Relaxed crystal structures

W2Ni3P (P63/mmc), relaxed in r2SCAN:
{"group": "P6_3/mmc", "cell": {"a": 4.719, "c": 7.354}, "sites": [["W", "4f", "1/3", "2/3", 0.0641], ["Ni", "6h", 0.8322, 0.6644, 0.25], ["P", "2a", 0, 0, 0]]}

W2Ni3P (R-3m), relaxed in r2SCAN:
{"group": "R-3m", "cell": {"a": 4.715, "c": 11.055}, "sites": [["W", "6c", 0, 0, 0.3752], ["Ni", "9d", 0.5, 0, 0.5], ["P", "3a", 0, 0, 0]]}

V5Ni4P4 (I4/m), relaxed in r2SCAN:
{"group": "I4/m", "cell": {"a": 9.447, "c": 3.388}, "sites": [["V", "2a", 0, 0, 0], ["V", "8h", 0.3092, 0.3753, 0], ["Ni", "8h", 0.4115, 0.1107, 0], ["P", "8h", 0.0607, 0.2498, 0]]}

Mo2Ni3P (R-3m), relaxed in r2SCAN:
{"group": "R-3m", "cell": {"a": 4.718, "c": 11.036}, "sites": [["Mo", "6c", 0, 0, 0.3755], ["Ni", "9d", 0.5, 0, 0.5], ["P", "3a", 0, 0, 0]]}

Mo2Ni3P (P4332), relaxed in r2SCAN:
{"group": "P4_332", "cell": {"a": 6.566}, "sites": [["Mo", "8c", -0.01, -0.01, -0.01], ["Ni", "12d", 0.125, 0.3617, 0.8883], ["P", "4b", 0.625, 0.625, 0.625]]}

Mo2Ni3P (Fd-3m), relaxed in r2SCAN:
{"group": "Fd-3m", "origin": 2, "cell": {"a": 10.893}, "sites": [["Mo", "32e", 0.2814, 0.2814, 0.2814], ["Ni", "48f", 0.9262, 0.125, 0.125], ["P", "16d", 0.5, 0.5, 0.5]]}
